Relaxed structures: amorphous SiO2/HfO2 with an oxide layer of 50% In and 50% Mg

Each slab has the added oxide between SiO2 below and HfO2 above. Learned potentials melted, quenched and relaxed it. DFT then relaxed only its middle, for up to 12 steps.

A slab (Hf24In4Mg4O106Si24), relaxed in r2SCAN:
162
Lattice="10.5 0 0 0 10.5 0 0 0 29" pbc="T T F"
O 0.8 4.905 5.479
O 2.121 7.28 5.463
O 0.813 2.128 5.824
O 10.127 7.461 5.834
O 3.674 9.359 5.768
O 4.831 1.484 5.872
O 3.021 3.514 5.94
Si 0.868 6.426 6.047
O 6.137 9.443 6.103
Si 1.425 3.586 6.227
O 0.05 10.174 6.237
Si 4.831 10.38 6.346
Si 3.241 7.932 6.435
Si 4.372 2.923 6.628
O 5.405 4.219 6.613
O 4.287 6.705 6.619
Si 9.913 8.779 6.787
O 6.742 6.724 6.856
Si 0.687 0.964 6.974
O 8.355 8.876 7.017
Si 6.857 8.357 7.099
Si 5.452 5.758 7.226
O 2.126 0.716 7.717
O 1.055 6.288 7.665
O 1.073 3.748 7.803
O 4.603 10.493 7.939
O 2.691 8.242 7.952
O 10.264 1.556 8.198
O 4.023 2.496 8.171
O 0.096 8.623 8.25
Si 3.498 0.993 8.569
Si 1.317 7.613 8.555
O 6.269 8.581 8.585
O 5.309 5.519 8.833
Si 0.381 2.865 8.957
O 9.555 3.498 9.65
O 3.309 0.667 10.106
O 1.475 2.689 10.121
O 1.42 7.24 10.1
O 7.546 4.986 10.242
Si 6.09 5.654 10.248
Si 6.279 8.653 10.19
O 4.84 9.184 10.623
Si 8.331 3.625 10.693
O 6.343 7.145 10.763
O 7.495 9.501 10.831
O 7.234 2.517 10.943
Si 3.684 10.089 11.246
O 5.092 4.924 11.341
Si 2.219 3.101 11.493
Si 1.967 7.69 11.543
O 2.309 9.263 11.537
O 3.701 2.592 11.693
O 2.365 4.729 11.663
Mg 5.565 2.785 11.793
O 3.401 6.999 11.892
O 9.405 0.509 12.016
O 9.116 3.892 12.166
Si 3.739 5.437 12.17
Si 8.281 9.889 12.205
O 0.851 7.326 12.645
O 4.213 0.157 12.651
O 1.484 2.469 12.791
O 8.942 8.509 12.803
In 10.128 1.882 13.284
O 7.146 10.416 13.265
Si 9.99 7.523 13.511
Si 8.777 4.542 13.641
Mg 3.38 1.896 13.683
O 5.279 2.595 13.744
O 4.136 5.27 13.721
O 9.301 6.059 13.724
O 7.164 4.443 13.927
In 4.084 9.513 14.389
O 2.522 0.251 14.691
Si 6.326 3.247 14.715
O 9.46 3.485 14.663
Si 7.002 0.291 14.833
O 7.383 1.952 14.983
O 10.476 8.094 14.959
O 3.532 7.649 15.085
O 10.36 1.011 15.175
Hf 4.97 6.143 15.303
O 6.389 7.422 15.26
O 5.581 10.395 15.442
O 2.859 2.701 15.462
O 8.158 10.039 15.678
O 5.801 4.069 16.039
In 1.674 7.593 16.044
Hf 1.722 1.261 16.171
Mg 10.03 9.628 16.267
Mg 2.354 4.235 16.445
Hf 9.055 2.104 16.505
O 0.587 3.156 16.771
In 7.326 8.385 16.771
O 3.905 5.668 16.92
O 1.636 9.432 16.978
O 1.413 5.872 17.198
O 7.248 1.481 17.429
O 10.065 0.68 17.548
O 9.233 8.331 17.599
O 2.637 1.058 17.99
O 6.301 6.198 18.006
Hf 5.131 4.465 18.092
O 9.096 2.937 18.418
O 3.017 3.977 18.405
Hf 0.175 4.225 18.449
O 6.24 9.209 18.37
O 9.307 5.632 18.519
Hf 6.269 0.746 18.885
Hf 2.651 6.286 18.924
O 3.841 7.988 18.889
Hf 2.48 9.544 18.909
O 5.117 2.605 18.966
O 1.281 7.865 19.163
Hf 9.677 7.359 19.262
Hf 9.884 1.316 19.413
Hf 3.035 2.242 19.524
Hf 5.939 7.462 19.49
O 0.963 2.634 19.593
O 0.948 0.021 19.845
O 4.22 0.269 19.773
O 8.015 0.491 19.839
O 1.093 5.401 19.849
O 4.535 5.631 19.754
O 7.845 7.448 19.98
O 2.715 3.872 21.404
O 6.212 3.873 21.406
O 9.714 3.868 21.409
O 2.715 9.12 21.42
O 6.213 9.121 21.421
O 9.713 9.117 21.419
O 2.715 1.146 21.608
O 6.217 1.146 21.61
O 9.715 1.14 21.613
O 2.714 6.398 21.605
O 6.22 6.398 21.61
O 9.717 6.396 21.606
Hf 0.966 0.031 21.904
Hf 4.465 0.033 21.904
Hf 7.964 0.031 21.906
Hf 0.965 5.283 21.89
Hf 4.466 5.286 21.89
Hf 7.967 5.284 21.894
Hf 2.716 2.622 22.99
Hf 6.216 2.621 22.991
Hf 9.716 2.617 22.992
Hf 2.716 7.864 23
Hf 6.217 7.867 23.001
Hf 9.717 7.864 23
O 0.966 1.473 23.422
O 4.466 1.475 23.421
O 7.966 1.472 23.426
O 0.968 3.912 23.361
O 4.462 3.914 23.361
O 7.961 3.91 23.363
O 0.965 6.718 23.421
O 4.465 6.719 23.42
O 7.971 6.717 23.424
O 0.966 9.159 23.376
O 4.464 9.159 23.376
O 7.961 9.158 23.377

A slab (Hf24In4Mg4O106Si24), relaxed in r2SCAN:
162
Lattice="10.5 0 0 0 10.5 0 0 0 29" pbc="T T F"
O 8.537 1.519 5.467
O 7.627 9.33 5.503
O 7.318 6.586 5.569
O 8.149 4.062 5.742
O 9.685 7.836 5.699
O 0.241 3.421 5.809
O 1.026 5.926 5.973
Si 9.214 2.897 6.126
O 5.529 4.662 6.114
Si 8.112 7.9 6.133
Si 7.677 0.293 6.197
Si 7.079 5.138 6.303
O 2.837 4.144 6.361
O 6.146 0.677 6.631
Si 1.261 4.443 6.611
Si 0.442 7.311 6.552
O 1.574 8.473 6.817
Si 4.309 4.074 7.039
O 4.557 2.524 7.352
O 8.451 0.153 7.615
O 9.367 2.627 7.724
O 7.882 7.853 7.754
O 7.405 5.312 7.895
Si 5.653 1.527 7.95
O 10.353 6.924 8.002
O 3.285 7.091 8.115
O 0.984 4.418 8.23
Si 2.449 8.462 8.201
Si 8.473 1.536 8.484
O 4.376 4.827 8.474
O 3.362 9.729 8.549
O 7.002 2.208 8.553
Si 7.291 6.694 8.743
O 5.745 7.101 8.891
Si 4.351 6.326 9.05
O 5.273 0.629 9.216
O 1.49 8.305 9.489
Si 0.119 4.43 9.621
Si 0.183 7.362 9.561
O 8.992 4.253 9.809
O 9.177 1.101 9.925
Si 4.012 10.373 9.878
O 7.929 6.534 10.177
O 0.452 5.901 10.276
O 0.557 3.084 10.428
O 9.673 8.217 10.459
O 3.127 1.053 10.571
O 4.239 6.041 10.665
Mg 8.573 9.77 10.754
Si 8.087 5.058 10.931
O 4.354 9.193 10.881
O 6.534 4.561 10.971
Si 10.09 1.966 11.112
O 0.722 0.921 11.68
Si 5.296 5.334 11.707
Si 2.33 1.221 11.97
O 6.899 9.716 12.029
O 8.987 2.379 12.161
O 8.788 5.362 12.302
Mg 9.573 7.104 12.261
O 2.478 2.699 12.575
O 4.611 4.192 12.604
O 9.372 9.831 12.6
O 5.894 6.533 12.65
O 0.864 7.597 12.797
In 4.751 9.405 12.822
O 2.664 10.465 12.941
Mg 0.762 9.61 13.046
O 2.4 5.365 13.121
Si 7.944 9.527 13.259
Si 3.19 3.949 13.36
O 8.088 7.868 13.557
Si 1.974 6.834 13.676
O 3.181 7.932 13.945
Si 6.667 7.073 13.977
In 8.511 2.104 14.108
O 5.822 8.415 14.408
O 7.608 0.082 14.46
O 4.642 0.143 14.682
O 3.383 3.55 14.894
O 0.989 9.612 15.007
O 10.162 1.593 15.092
O 1.329 6.47 15.138
O 6.852 6.052 15.153
O 7.596 3.378 15.289
Hf 2.958 9.472 15.371
In 4.173 1.987 15.965
Hf 6.229 9.866 15.964
O 2.477 0.778 16.273
Hf 0.484 0.547 16.395
Hf 6.965 4.641 16.575
Si 1.56 6.83 16.669
O 7.653 8.769 16.714
O 5.291 3.564 16.933
O 2.308 8.248 16.87
O 5.965 1.09 16.966
O 4.566 9.247 17.011
O 2.375 5.712 17.533
O 0.153 6.657 17.496
O 5.333 5.937 17.727
O 10.175 9.514 17.665
O 0.264 2.088 17.919
O 7.942 5.952 17.925
Hf 8.859 7.766 17.897
O 7.616 3.322 18.236
Hf 3.928 4.515 18.193
O 3.699 2.43 18.271
Hf 5.939 2.115 18.719
Hf 3.787 9.116 18.843
O 2.303 0.021 19.066
Hf 9.195 2.419 19.154
O 7.617 1.073 19.305
Hf 1.064 5.888 19.346
Hf 6.4 6.314 19.325
In 1.917 2.174 19.367
O 2.166 7.816 19.428
O 7.524 8.033 19.352
Hf 0.7 9.361 19.404
O 5.034 0.259 19.598
O 2.337 4.304 19.579
O 5.248 4.234 19.724
Mg 6.918 9.832 19.721
O 10.101 4.202 19.8
O 10.12 7.59 19.797
O 4.939 7.709 19.791
O 10.208 0.644 19.925
O 6.221 2.4 21.439
O 6.219 5.904 21.441
O 6.218 9.411 21.437
O 0.973 2.395 21.46
O 0.972 5.9 21.462
O 0.973 9.402 21.461
O 3.692 2.402 21.643
O 8.946 2.397 21.647
O 3.689 5.904 21.639
O 8.947 5.901 21.65
O 3.69 9.403 21.641
O 8.946 9.4 21.645
Hf 10.064 0.649 21.942
Hf 4.809 0.653 21.922
Hf 10.061 4.149 21.944
Hf 4.808 4.154 21.922
Hf 4.807 7.655 21.92
Hf 10.062 7.651 21.944
Hf 2.228 2.399 23.041
Hf 7.469 2.398 23.028
Hf 2.228 5.901 23.042
Hf 7.469 5.902 23.029
Hf 2.228 9.401 23.042
Hf 7.469 9.402 23.026
O 0.933 0.653 23.419
O 6.177 0.658 23.398
O 0.931 4.151 23.419
O 6.176 4.155 23.396
O 0.932 7.652 23.419
O 6.177 7.66 23.391
O 8.619 0.648 23.46
O 3.377 0.65 23.459
O 8.615 4.148 23.46
O 3.375 4.153 23.457
O 3.377 7.651 23.458
O 8.617 7.652 23.462

A slab (Hf24In4Mg4O106Si24), relaxed in r2SCAN:
162
Lattice="10.5 0 0 0 10.5 0 0 0 29" pbc="T T F"
O 0.289 7.352 5.482
O 8.168 8.371 5.481
O 7.539 0.433 5.64
O 5.524 9.154 5.612
O 8.546 5.795 5.69
O 2.95 8.216 5.687
O 7.878 3.098 6.016
Si 9.219 7.242 6.015
Si 7.068 9.426 6.082
O 3.415 0.221 6.343
Si 4.06 9.236 6.341
O 9.895 1.526 6.409
O 10.325 4.081 6.387
Si 1.636 7.568 6.408
Si 8.265 1.59 6.517
O 1.94 2.366 6.536
Si 8.732 4.411 6.508
Si 0.412 2.685 6.952
O 2.099 6.208 7.181
Si 2.875 1.327 7.386
O 9.375 7.399 7.632
O 1.203 8.597 7.598
O 7.112 9.356 7.714
O 4.313 8.902 7.893
O 4.19 2.051 8.032
O 7.849 1.303 8.096
O 8.316 4.594 8.052
O 9.588 9.929 8.346
Si 10.303 8.498 8.396
O 1.874 0.763 8.576
O 0.317 2.795 8.581
O 5.764 4.244 8.581
O 3.12 4.274 8.606
Si 2.657 5.803 8.656
Si 8.041 10.284 8.682
Si 4.426 3.384 8.935
O 3.954 6.67 9.112
Si 7.242 4.47 9.241
Si 4.496 8.189 9.306
Si 0.97 1.72 9.594
O 1.434 5.867 9.71
O 6.006 8.071 9.838
O 7.441 5.91 9.943
O 0.014 8.053 9.928
O 7.647 10.046 10.222
O 4.596 2.902 10.441
O 7.514 3.386 10.445
O 3.796 9.164 10.418
O 10.478 0.886 10.571
O 1.786 2.685 10.644
Si 0.583 6.765 10.741
Si 6.897 8.808 10.966
O 9.784 5.972 11.327
Si 8.168 6.206 11.351
O 7.903 7.768 11.659
Si 4.616 2.379 11.938
O 1.601 7.183 11.917
Si 4.318 9.695 11.869
O 4.255 0.806 12.015
Si 0.139 0.427 12.148
Si 7.456 3.525 12.093
O 5.891 9.347 12.12
O 1.182 9.699 12.115
Si 1.724 2.914 12.236
O 7.488 5.155 12.39
O 6.022 2.837 12.596
O 3.329 3.111 12.662
O 9.324 0.054 12.945
O 0.994 1.629 12.906
O 8.698 2.894 12.867
Si 1.881 8.471 12.867
O 3.466 8.881 12.965
O 1.117 4.174 13.057
In 9.817 3.945 14.231
O 1.371 8.173 14.349
In 2.698 3.896 14.732
O 8.248 8.046 14.687
O 3.231 5.796 14.938
In 9.174 9.923 14.878
O 3.274 2.039 15.249
O 8.404 4.96 15.267
Mg 6.316 8.743 15.418
O 0.736 3.372 15.746
Hf 1.989 6.995 15.83
Mg 4.886 1.166 15.908
O 4.55 9.646 15.924
Mg 1.574 1.455 16.024
O 0.271 6.103 16.011
O 7.419 10.279 15.976
O 0.373 10.38 15.974
Hf 8.63 6.714 16.092
O 6.849 7.637 17.031
O 2.166 8.311 17.421
O 5.064 2.291 17.475
O 9.46 8.27 17.495
Hf 0.517 4.528 17.611
O 2.391 5.691 17.59
O 2.301 0.416 17.68
Hf 3.91 9.559 17.81
O 5.893 5.164 17.927
O 9.133 5.657 17.864
O 9.243 0.278 17.96
Hf 7.636 9.511 17.961
Hf 0.498 9.695 17.953
O 2.034 3.181 18.147
O 5.787 10.299 18.096
In 4.095 4.112 18.196
O 9.772 3.168 18.331
Mg 7.715 4.328 18.322
O 4.246 7.911 18.896
O 7.35 2.677 19.187
Hf 5.966 6.704 19.184
Hf 5.727 1.512 19.274
Hf 2.354 6.891 19.261
Hf 2.46 1.642 19.38
Hf 9.093 1.642 19.383
Hf 9.362 6.998 19.361
O 7.598 8.058 19.446
O 0.63 8.178 19.463
O 0.633 5.565 19.606
O 3.903 0.176 19.711
O 0.594 0.576 19.691
O 7.543 0.25 19.813
O 4.123 2.735 19.821
O 3.989 5.606 19.803
O 7.622 5.57 19.869
O 2.308 1.458 21.435
O 5.805 1.455 21.433
O 9.308 1.453 21.433
O 2.301 6.707 21.429
O 5.807 6.704 21.431
O 9.31 6.704 21.431
O 2.306 4.18 21.624
O 5.808 4.178 21.625
O 9.307 4.175 21.62
O 2.308 9.432 21.626
O 5.807 9.428 21.623
O 9.307 9.428 21.622
Hf 0.558 0.048 21.916
Hf 4.058 0.049 21.917
Hf 7.558 0.046 21.916
Hf 0.556 5.298 21.913
Hf 4.057 5.296 21.913
Hf 7.559 5.295 21.913
Hf 2.307 2.713 23.017
Hf 5.807 2.711 23.016
Hf 9.307 2.711 23.015
Hf 2.305 7.961 23.014
Hf 5.806 7.961 23.013
Hf 9.307 7.96 23.014
O 0.557 1.42 23.389
O 4.058 1.421 23.39
O 7.557 1.419 23.385
O 0.555 3.862 23.442
O 4.056 3.863 23.442
O 7.559 3.862 23.443
O 0.556 6.669 23.387
O 4.053 6.671 23.38
O 7.559 6.669 23.383
O 0.556 9.111 23.443
O 4.057 9.111 23.443
O 7.556 9.11 23.442

A slab (Hf24In4Mg4O106Si24), relaxed in r2SCAN:
162
Lattice="10.5 0 0 0 10.5 0 0 0 29" pbc="T T F"
O 8.62 4.161 5.408
O 5.714 4.137 5.6
O 0.747 5.16 5.566
O 2.702 7.331 5.693
O 5.277 7.773 5.88
O 3.892 2.138 6.028
O 7.341 6.293 6.017
Si 7.195 4.681 6.078
Si 10.064 4.243 6.227
O 3.81 9.864 6.205
O 3.202 4.806 6.316
Si 2.022 5.938 6.283
Si 3.845 8.242 6.448
Si 4.367 3.67 6.451
O 0.061 2.708 6.577
Si 6.628 7.547 6.734
O 7.486 8.92 6.666
O 9.301 0.423 6.846
Si 3.911 0.792 6.986
Si 8.727 9.537 7.497
O 7.202 4.192 7.616
O 9.757 8.275 7.579
Si 9.943 1.676 7.701
O 9.688 4.899 7.679
O 1.394 6.51 7.665
O 2.667 0.768 7.996
O 5.21 1.019 7.982
O 4.679 3.568 8.04
O 3.847 7.892 8.052
O 6.277 7.185 8.3
Si 0.535 7.675 8.386
Si 8.517 4.153 8.536
O 1.433 8.998 8.63
O 8.979 2.593 8.652
O 0.371 0.977 8.832
O 8.257 10.079 8.948
Si 1.675 0.043 9.034
Si 5.148 2.332 8.968
Si 4.896 7.31 9.158
O 6.569 2.435 9.725
O 0.034 7.136 9.841
O 8.305 4.96 9.891
O 4.022 6.211 10.004
O 4.143 2.011 10.198
O 5.335 8.363 10.363
O 2.276 0.172 10.504
Si 8.705 10.031 10.517
O 10.258 9.534 10.825
O 8.373 1.042 11.097
Si 0.446 8.04 11.132
Si 7.123 2.102 11.217
O 2.107 7.819 11.2
O 7.833 8.847 11.16
Si 3.178 1.286 11.269
Si 7.782 5.225 11.39
Si 3.184 6.479 11.421
O 6.739 6.462 11.482
Si 6.445 8.097 11.559
O 2.266 2.477 11.845
O 7.186 3.712 11.809
O 2.417 5.094 11.793
O 6.121 1.565 12.34
O 8.941 5.503 12.436
O 3.673 0.4 12.54
O 4.01 7.053 12.636
O 10.452 7.564 12.575
Mg 3.29 8.849 12.726
Si 2.519 3.792 12.773
O 6.07 8.762 12.982
Mg 6.234 3.2 13.601
O 3.963 3.667 13.56
In 9.647 4.113 13.623
O 1.17 3.695 13.714
In 5.704 0.14 13.84
O 1.476 9.252 13.812
O 8.363 2.495 13.939
Si 0.402 8.078 14.058
Mg 2.493 0.323 14.317
O 3.976 9.565 14.553
O 9.525 8.542 14.805
O 1.007 6.776 14.859
O 5.881 1.822 15.15
O 6.737 4.197 15.333
O 2.609 1.746 15.587
In 4.103 3.218 15.639
O 9.645 4.085 15.705
In 0.955 2.948 15.824
O 6.125 6.919 15.83
Hf 7.925 8.024 15.803
O 6.502 9.553 15.789
Hf 8.016 2.589 15.864
O 2.372 4.677 15.917
Hf 4.644 8.319 15.871
Si 1.9 6.211 16.126
O 9.889 1.387 16.25
O 3.194 7.131 16.296
O 8.483 6.337 16.698
Hf 6.49 5.298 17.053
O 4.855 4.01 17.437
O 0.977 6.468 17.489
O 4.42 9.45 17.454
O 8.258 9.014 17.552
O 7.724 1.263 17.703
O 0.669 3.717 17.742
O 7.999 3.906 17.651
O 0.909 9.569 17.681
Hf 9.694 0.096 17.777
Hf 9.785 5.199 17.848
Hf 6.208 10.296 17.907
Mg 2.824 10.252 18.276
O 5.242 1.263 18.697
O 2.62 1.625 18.722
O 6.691 6.476 18.681
O 9.883 1.467 19.197
Hf 4.389 2.957 19.204
O 9.673 6.681 19.241
Hf 0.84 8.1 19.161
Hf 1.108 2.695 19.338
Hf 8.045 2.693 19.298
Hf 7.951 7.801 19.342
O 6.559 9.341 19.597
O 6.266 3.655 19.741
O 9.577 4.004 19.701
O 2.46 9.059 19.745
O 9.714 9.227 19.69
O 2.674 3.974 19.775
O 0.937 2.732 21.381
O 4.435 2.737 21.379
O 7.944 2.731 21.381
O 0.94 7.981 21.389
O 4.439 7.985 21.386
O 7.948 7.98 21.39
O 0.936 0.009 21.584
O 4.437 0.011 21.578
O 7.94 0.007 21.583
O 0.938 5.259 21.582
O 4.44 5.263 21.574
O 7.941 5.26 21.578
Hf 2.689 4.149 21.862
Hf 6.189 4.15 21.862
Hf 9.69 4.146 21.867
Hf 2.686 9.397 21.871
Hf 6.188 9.398 21.87
Hf 9.69 9.395 21.875
Hf 0.937 1.486 22.969
Hf 4.436 1.487 22.963
Hf 7.938 1.484 22.967
Hf 0.94 6.732 22.973
Hf 4.441 6.733 22.968
Hf 7.942 6.731 22.972
O 2.686 2.781 23.337
O 6.186 2.78 23.333
O 9.687 2.78 23.342
O 2.688 8.029 23.345
O 6.191 8.029 23.342
O 2.688 0.341 23.393
O 6.186 0.34 23.391
O 9.686 0.338 23.397
O 2.693 5.586 23.39
O 6.19 5.587 23.39
O 9.689 5.585 23.395
O 9.693 8.027 23.352

A slab (Hf24In4Mg4O106Si24), relaxed in r2SCAN:
162
Lattice="10.5 0 0 0 10.5 0 0 0 28" pbc="T T F"
O 6.755 5.609 5.047
O 3.919 6.022 5.038
O 9.316 6.219 5.055
O 10.026 8.776 5.054
O 8.464 3.611 5.222
O 1.366 6.71 5.22
O 8.96 0.891 5.436
Si 8.218 5.173 5.621
Si 10.4 7.28 5.622
O 2.693 2.35 5.734
Si 5.292 5.45 5.721
O 5.055 3.831 5.788
O 0.951 0.298 5.902
Si 9.948 10.167 5.904
Si 8.991 2.382 6.141
Si 2.692 6.386 6.072
O 4.995 1.237 6.429
Si 4.161 2.634 6.406
O 0.071 2.704 6.413
Si 1.38 1.749 6.5
O 3.12 7.67 6.966
O 5.299 9.043 7.04
O 5.401 6.365 7.088
O 2.547 5.173 7.165
O 8.339 5.241 7.24
O 10.437 7.407 7.253
O 9.418 9.768 7.402
O 8.08 2.36 7.495
Si 5.199 0.071 7.555
Si 4.609 7.704 7.623
O 3.86 3.095 7.928
O 1.715 1.569 8.063
O 6.625 0.3 8.263
Si 9.597 8.398 8.252
O 3.906 0.121 8.533
Si 3.162 4.442 8.493
O 8.208 7.57 8.521
Si 8.342 5.941 8.681
Si 7.302 1.702 8.758
O 6.252 2.9 9.06
O 4.468 5.033 9.238
O 4.566 7.708 9.236
O 1.925 4.745 9.489
O 9.631 5.343 9.474
O 7.013 5.421 9.518
Si 1.527 1.921 9.628
O 10.401 8.514 9.65
Si 5.845 4.314 9.741
O 0.142 2.79 9.767
O 8.068 1.293 10.149
In 3.895 9.347 10.079
O 1.276 0.492 10.328
Si 9.83 4.037 10.423
O 2.85 2.557 10.453
O 8.38 3.61 10.996
Si 1.768 5.303 10.997
O 1.617 6.907 10.958
Si 0.346 7.943 11.101
O 5.301 3.766 11.21
Si 8.128 2.06 11.617
Si 3.772 3.37 11.594
O 0.416 4.538 11.599
O 9.685 7.135 11.84
O 3.295 10.121 11.785
Si 1.708 10.498 11.806
O 2.978 4.773 11.911
O 0.856 9.15 12.036
O 6.992 1.454 12.609
O 9.354 2.13 12.682
O 1.513 1.174 12.878
O 3.813 2.485 12.944
Si 9.383 6.877 13.426
Mg 0.016 3.481 13.496
Mg 5.432 0.443 13.58
O 9.174 5.272 13.649
O 5.015 8.926 13.657
O 8.14 7.889 13.759
Si 2.63 1.81 13.901
O 9.61 10.394 14.025
Hf 8.366 1.391 14.508
O 10.465 7.417 14.514
O 3.477 0.639 14.59
Mg 6.397 7.951 14.584
O 1.759 2.915 14.683
O 6.765 0.113 15
O 7.017 3.074 15.053
In 3.626 9.08 15.057
O 9.633 2.979 15.235
Hf 8.188 4.643 15.347
O 6.827 6.149 15.278
Hf 9.144 8.986 15.253
O 8.764 0.268 16.43
O 2.3 8.564 16.428
O 9.894 5.175 16.571
O 4.993 8.254 16.614
O 7.55 8.442 16.628
Hf 0.797 3.283 16.659
O 1.988 4.98 16.746
O 4.929 1.28 16.812
In 1.031 6.803 16.848
In 5.928 3.163 16.929
O 4.844 5.03 16.881
O 10.268 8.505 16.883
O 0.518 1.364 17.059
Hf 6.278 6.588 17.23
Hf 6.613 10.491 17.157
O 7.432 4.67 17.327
Mg 1.082 10.009 17.335
O 7.374 1.861 17.728
O 2.501 2.962 17.989
Hf 9.244 1.235 18.254
Hf 3.458 4.889 18.276
Hf 3.744 8.44 18.331
Hf 3.738 1.388 18.423
O 2.577 6.792 18.42
Hf 8.904 8.478 18.443
O 2.665 10.201 18.405
Hf 9.048 5.136 18.455
O 10.038 3.264 18.571
O 7.77 6.772 18.608
O 10.321 6.679 18.822
O 5.178 10.113 18.782
O 7.825 10.101 18.753
O 4.926 3.189 18.866
O 5.062 6.751 18.857
O 10.342 10.077 18.895
O 3.905 1.415 20.489
O 9.155 1.421 20.487
O 3.909 4.916 20.489
O 9.158 4.922 20.488
O 3.911 8.421 20.492
O 9.162 8.414 20.49
O 1.18 1.415 20.683
O 6.43 1.417 20.686
O 1.184 4.916 20.685
O 6.434 4.917 20.683
O 1.189 8.415 20.683
O 6.436 8.414 20.685
Hf 0.066 3.166 20.97
Hf 5.316 3.167 20.973
Hf 0.068 6.667 20.974
Hf 5.319 6.666 20.974
Hf 0.069 10.164 20.97
Hf 5.317 10.165 20.974
Hf 2.651 1.414 22.072
Hf 7.901 1.416 22.071
Hf 2.651 4.913 22.073
Hf 7.903 4.916 22.073
Hf 2.655 8.415 22.075
Hf 7.905 8.415 22.073
O 3.943 3.165 22.442
O 9.193 3.168 22.439
O 3.946 6.663 22.443
O 9.197 6.666 22.445
O 3.946 10.167 22.447
O 9.195 10.168 22.438
O 1.502 3.163 22.499
O 6.753 3.168 22.5
O 1.505 6.666 22.503
O 6.756 6.665 22.502
O 1.504 10.164 22.499
O 6.755 10.165 22.5

A slab (Hf24In4Mg4O106Si24), relaxed in r2SCAN:
162
Lattice="10.5 0 0 0 10.5 0 0 0 29" pbc="T T F"
O 10.09 9.16 5.419
O 9.346 1.275 5.503
O 10.116 6.56 5.489
O 9.196 4.045 5.635
O 2.081 8.043 5.729
Si 0.441 7.893 6.001
O 7.469 5.895 6.169
Si 9.2 10.285 6.195
Si 9.087 5.543 6.28
O 4.703 9.292 6.319
O 7.614 9.796 6.292
Si 9.341 2.633 6.424
O 5.853 1.203 6.486
O 4.55 5.86 6.476
Si 3.198 8.731 6.801
Si 6.062 10.117 6.831
O 5.995 3.833 6.947
Si 6.083 5.442 6.943
O 0.166 2.857 7.326
Si 6.465 2.39 7.429
O 8.076 2.392 7.404
O 2.293 9.936 7.395
O 0.282 7.858 7.642
O 10.027 10.475 7.6
O 1.754 5.787 7.744
Si 3.392 6.002 7.677
O 9.614 5.577 7.857
O 3.493 7.612 7.954
Si 1.002 10.329 8.295
O 6.267 6.156 8.386
O 6.15 9.936 8.447
Si 0.398 6.431 8.453
O 3.85 4.76 8.647
O 1.461 1.271 8.876
O 6.029 2.026 8.946
Si 0.568 2.601 8.868
O 1.56 3.778 9.453
O 0.875 9.405 9.577
Si 6.116 0.527 9.672
O 9.839 2.642 9.897
Si 3.073 4.049 9.893
Si 6.53 6.226 9.962
O 0.459 6.83 10.037
O 7.839 6.973 10.363
O 2.838 7.725 10.421
O 4.69 0.339 10.503
O 6.488 4.672 10.524
Si 1.317 8.184 10.473
O 3.621 2.718 10.62
O 5.177 6.897 10.612
O 7.414 0.275 10.669
O 3.111 5.164 11.128
Si 3.769 6.745 11.29
Si 3.693 1.288 11.381
O 9.961 0.683 11.842
O 2.196 0.767 11.818
In 9.768 2.933 11.901
O 1.187 8.873 11.916
Si 8.415 10.337 11.933
Si 7.065 4.581 12.035
Mg 8.757 6.909 12.005
O 8.69 4.702 12.057
O 9.027 8.885 12.115
Si 0.869 10.427 12.397
O 6.584 3.158 12.642
O 4.565 1.49 12.767
O 6.427 5.8 12.863
O 3.462 6.879 12.865
O 6.072 8.418 13.227
O 7.654 0.355 13.273
O 0.929 3.523 13.293
In 2.589 4.88 13.297
Si 5.349 2.709 13.593
O 0.729 7.073 13.8
Si 6.659 7.049 13.943
O 9.24 2.491 14.022
O 4.375 3.922 13.978
O 8.27 7.177 13.954
O 0.703 10.079 13.952
Hf 5.634 10.147 13.993
In 2.367 8.428 14.056
Mg 9.725 8.479 14.125
O 3.793 9.79 14.326
Si 10.485 3.335 14.682
O 5.928 1.853 14.831
O 2.549 5.477 15.219
In 7.928 1.351 15.323
O 10.045 4.789 15.267
O 5.847 6.706 15.262
Mg 4.5 5.382 15.585
Hf 0.81 6.409 15.694
O 6.659 9.91 15.675
O 0.415 2.6 16.053
O 10.099 8.078 16.097
O 2.353 7.937 16.166
O 8.142 2.535 17.068
Hf 9.907 3.768 17.445
O 4.936 4.881 17.416
O 0.895 5.218 17.409
O 8.392 10.459 17.389
O 8.322 5.05 17.55
O 4.613 10.405 17.512
Hf 6.43 9.246 17.58
Hf 3.098 8.951 17.711
O 1.222 9.985 17.709
Mg 6.641 3.938 17.825
Hf 9.835 9 17.828
O 5.024 7.862 17.999
O 7.906 7.982 18.168
O 2.895 2.092 18.779
O 10.114 2.227 18.805
Hf 8.201 1.23 18.947
O 6.339 2.277 18.933
Hf 4.603 6.057 18.936
O 2.749 7.374 18.87
O 10.25 7.413 18.98
Hf 1.28 0.983 19.085
Hf 4.612 1.17 19.086
Hf 8.397 6.262 19.079
Hf 1.296 6.038 19.157
O 6.563 10.251 19.404
O 6.51 5.331 19.51
O 9.977 4.889 19.555
O 2.989 4.95 19.592
O 3.015 10.155 19.579
O 9.876 10.283 19.562
O 1.227 0.914 21.188
O 4.738 0.909 21.193
O 8.238 0.914 21.19
O 1.222 6.162 21.186
O 4.738 6.159 21.187
O 8.226 6.165 21.189
O 1.227 3.639 21.379
O 4.73 3.633 21.377
O 8.228 3.638 21.381
O 1.233 8.889 21.375
O 4.735 8.886 21.38
O 8.234 8.887 21.386
Hf 2.979 4.752 21.667
Hf 6.479 4.756 21.671
Hf 9.976 4.757 21.669
Hf 2.983 10.005 21.672
Hf 6.486 10.005 21.675
Hf 9.983 10.009 21.672
Hf 1.228 2.172 22.771
Hf 4.731 2.171 22.772
Hf 8.23 2.171 22.772
Hf 1.229 7.422 22.766
Hf 4.732 7.419 22.769
Hf 8.232 7.419 22.773
O 2.98 0.88 23.139
O 6.487 0.881 23.143
O 9.983 0.881 23.146
O 2.98 6.129 23.131
O 6.481 6.129 23.145
O 9.977 6.13 23.141
O 2.979 3.321 23.197
O 6.476 3.322 23.201
O 9.978 3.323 23.199
O 2.98 8.569 23.197
O 6.48 8.571 23.202
O 9.986 8.572 23.199
